Relaxed structures: R-3m NaInSe2(01-12) on R-3c Al2O3(0001)

2 cells of NaInSe2(01-12) on 3 of Al2O3(0001), with [20-2-1] along [10-10]; the film is strained by +3.4% and −2.0% in the plane and −0.5% along its normal. The learned potential PET-MAD placed the film on the substrate, for up to three pairs of terminations. DFT then relaxed up to 6 Å on each side of the interface, with the rest of the substrate held and the rest of the film rigid, and the same atoms of each slab alone.

The interface (48 Al, 14 In, 14 Na, 72 O and 28 Se atoms), relaxed in r2SCAN+rVV10:
176
Lattice="0 8.2256 0 -7.1236 -4.1128 0 0 0 53.76" pbc="T T F"
Al -2.374 -1.37 6.528
Al -4.748 2.742 6.528
Al 0.001 2.742 6.528
O -6.32 -2.845 6.721
O -4.053 -1.332 6.72
O -6.249 0.062 6.72
O -1.5 0.062 6.72
O -3.945 1.268 6.721
O -6.427 2.781 6.72
O -1.678 2.781 6.72
O -3.874 4.175 6.72
O -1.571 5.381 6.721
Al -2.374 1.37 7.603
Al -4.749 5.483 7.603
Al 0 5.483 7.603
Al -4.749 0 7.866
Al 0 0 7.866
Al -2.374 4.112 7.866
O -5.489 -1.463 8.867
O -3.112 0.089 8.867
O -5.646 1.371 8.868
O -0.896 1.371 8.868
O -3.115 2.649 8.867
O -5.486 4.202 8.867
O -0.737 4.202 8.867
O -3.271 5.484 8.868
O -0.74 6.762 8.867
Al -4.749 2.741 9.742
Al 0 2.741 9.742
Al -2.374 6.854 9.742
Al -4.749 -2.742 10.199
Al -2.375 1.371 10.199
Al 0 5.484 10.199
O -6.396 -2.631 11.044
O -3.829 -1.371 11.044
O -6.396 -0.111 11.044
O -1.647 -0.111 11.044
O -4.022 1.482 11.044
O -6.203 2.742 11.044
O -1.454 2.742 11.044
O -4.022 4.001 11.044
O -1.647 5.595 11.044
Al -4.749 0 11.882
Al 0 0 11.882
Al -2.374 4.113 11.882
Al -2.374 -1.371 12.365
Al -4.749 2.742 12.365
Al 0 2.742 12.365
O -5.476 -1.259 13.203
O -3.295 0 13.203
O -5.476 1.26 13.203
O -0.727 1.259 13.203
O -3.102 2.853 13.203
O -5.669 4.113 13.203
O -0.92 4.113 13.203
O -3.102 5.372 13.203
O -0.727 6.966 13.203
Al -4.749 -2.742 14.041
Al -2.374 1.371 14.041
Al 0 5.484 14.041
Al -4.749 0 14.524
Al 0 0 14.524
Al -2.374 4.113 14.524
O -6.203 -2.742 15.362
O -4.022 -1.482 15.362
O -6.396 0.111 15.362
O -1.647 0.111 15.362
O -3.829 1.371 15.362
O -6.396 2.63 15.362
O -1.647 2.631 15.362
O -4.022 4.224 15.362
O -1.454 5.484 15.362
Al -2.374 -1.371 16.2
Al -4.749 2.742 16.2
Al 0 2.742 16.2
Al -4.749 -2.742 16.683
Al -2.374 1.371 16.683
Al 0 5.484 16.683
O -5.669 -1.371 17.52
O -3.102 -0.111 17.52
O -5.476 1.482 17.52
O -0.727 1.482 17.52
O -3.295 2.742 17.52
O -5.476 4.001 17.52
O -0.727 4.001 17.52
O -3.102 5.595 17.52
O -0.92 6.855 17.52
Al -4.762 0.031 18.385
Al -7.092 4.11 18.393
Al -2.383 4.087 18.369
Al -2.373 6.849 18.713
Al -7.118 -1.383 18.863
Al -4.745 2.744 18.866
O -6.391 -2.872 19.704
O -6.193 -0.004 19.684
O -4.013 1.265 19.684
O -6.399 2.839 19.691
O -1.651 2.847 19.679
O -3.839 4.127 19.689
O -1.647 5.462 19.733
O -3.905 -1.317 19.786
O -1.545 -0.074 19.778
Al -7.084 1.376 20.709
Al -2.394 1.406 20.768
Al -4.758 5.434 20.79
Al -4.769 0.021 21.022
Al -7.088 4.104 21.043
Al -2.386 4.09 20.96
Al -2.405 -1.322 21.25
O -5.475 -1.425 21.827
O -3.181 0.108 21.835
O -0.849 1.335 21.837
O -0.787 4.189 21.796
O -0.752 6.797 21.839
O -5.634 1.334 21.861
O -3.085 2.723 21.855
O -5.519 4.151 21.908
O -3.185 5.45 21.852
Al -7.119 -1.37 22.31
Al -4.716 2.692 22.393
Na -1.48 5.442 23.535
Se -4.486 2.388 24.842
Se -0.164 2.967 24.798
Na -5.752 4.677 26.08
In -5.751 0.489 26.193
In -2.268 2.239 26.509
Se -3.569 0.085 27.633
Se -7.01 1.962 27.931
Se -3.408 4.085 27.986
Se -0.115 2.051 28.116
In -4.674 2.073 29.489
In -1.091 4.1 29.539
Na -4.68 -2.046 29.56
Na -1.173 -0.096 29.604
Se -5.932 0.097 31.119
Se -2.37 2.154 31.119
Se -5.773 3.893 31.198
Se -2.212 5.949 31.198
Na -7.011 -2.169 32.786
Na -3.449 -0.113 32.786
In -7.012 1.941 32.784
In -3.45 3.998 32.784
Se -4.684 2.05 34.373
Se -1.122 4.106 34.373
Se -4.526 -2.38 34.451
Se -0.964 -0.324 34.451
Na -5.764 -0.217 36.039
Na -2.202 1.84 36.039
In -5.765 3.894 36.037
In -2.203 5.95 36.037
Se -6.999 1.946 37.626
Se -3.437 4.002 37.626
Se -6.841 -2.484 37.704
Se -3.279 -0.428 37.704
In -4.517 -2.379 39.291
In -0.956 -0.323 39.291
Na -4.517 1.736 39.293
Na -0.955 3.792 39.293
Se -5.751 3.898 40.879
Se -2.19 5.955 40.879
Se -5.593 -0.532 40.958
Se -2.032 1.524 40.958
In -6.849 -2.453 42.54
In -3.288 -0.397 42.54
Na -6.796 1.576 42.539
Na -3.235 3.632 42.539
Se -4.452 -2.466 44.015
Se -0.89 -0.409 44.015
Se -4.37 1.451 44.293
Se -0.808 3.507 44.293
In -5.395 -0.761 45.828
In -1.833 1.295 45.828
Na -5.652 3.735 45.775
Na -2.09 5.791 45.775
Se -6.854 -2.336 47.373
Se -3.292 -0.279 47.373

The strained slab of R-3m NaInSe2(01-12) alone (14 In, 14 Na and 28 Se atoms), relaxed in r2SCAN+rVV10:
56
Lattice="0 8.2256 0 -7.1236 -4.1128 0 0 0 35.84" pbc="T T F"
Se -4.716 1.513 6.564
Se -1.156 3.57 6.563
In -6.195 0.009 8.071
In -2.632 2.066 8.072
Na -5.697 3.833 8.203
Na -2.137 5.891 8.2
Se -6.582 -2.013 9.718
Se -3.02 0.043 9.72
Se -6.791 1.788 9.948
Se -3.229 3.845 9.948
Na -4.281 -2.175 11.45
In -4.328 1.782 11.43
In -0.766 3.839 11.431
Na -0.718 -0.117 11.451
Se -5.548 -0.109 13.023
Se -1.986 1.948 13.023
Se -5.39 3.687 13.101
Se -1.828 5.743 13.101
Na -6.628 -2.375 14.69
Na -3.066 -0.319 14.69
In -6.628 1.735 14.688
In -3.067 3.792 14.688
Se -4.301 1.844 16.276
Se -0.739 3.9 16.276
Se -4.143 5.639 16.355
Se -0.581 7.696 16.355
Na -5.38 -0.423 17.943
Na -1.819 1.634 17.943
In -5.381 3.688 17.941
In -1.819 5.744 17.941
Se -6.615 1.74 19.53
Se -3.053 3.796 19.53
Se -6.457 -2.69 19.608
Se -2.895 -0.634 19.608
Na -4.133 1.53 21.197
Na -0.571 3.586 21.197
In -4.134 5.64 21.194
In -0.572 7.697 21.194
Se -5.368 3.692 22.783
Se -1.806 5.749 22.783
Se -5.21 -0.738 22.861
Se -1.648 1.319 22.861
In -6.466 -2.659 24.443
In -2.904 -0.603 24.443
Na -6.413 1.37 24.443
Na -2.851 3.427 24.443
Se -4.069 5.554 25.918
Se -0.507 7.611 25.918
Se -3.986 1.245 26.197
Se -0.425 3.301 26.197
In -5.011 -0.967 27.732
In -1.449 1.089 27.732
Na -5.268 3.529 27.679
Na -1.706 5.585 27.679
Se -6.47 -2.541 29.277
Se -2.908 -0.485 29.277
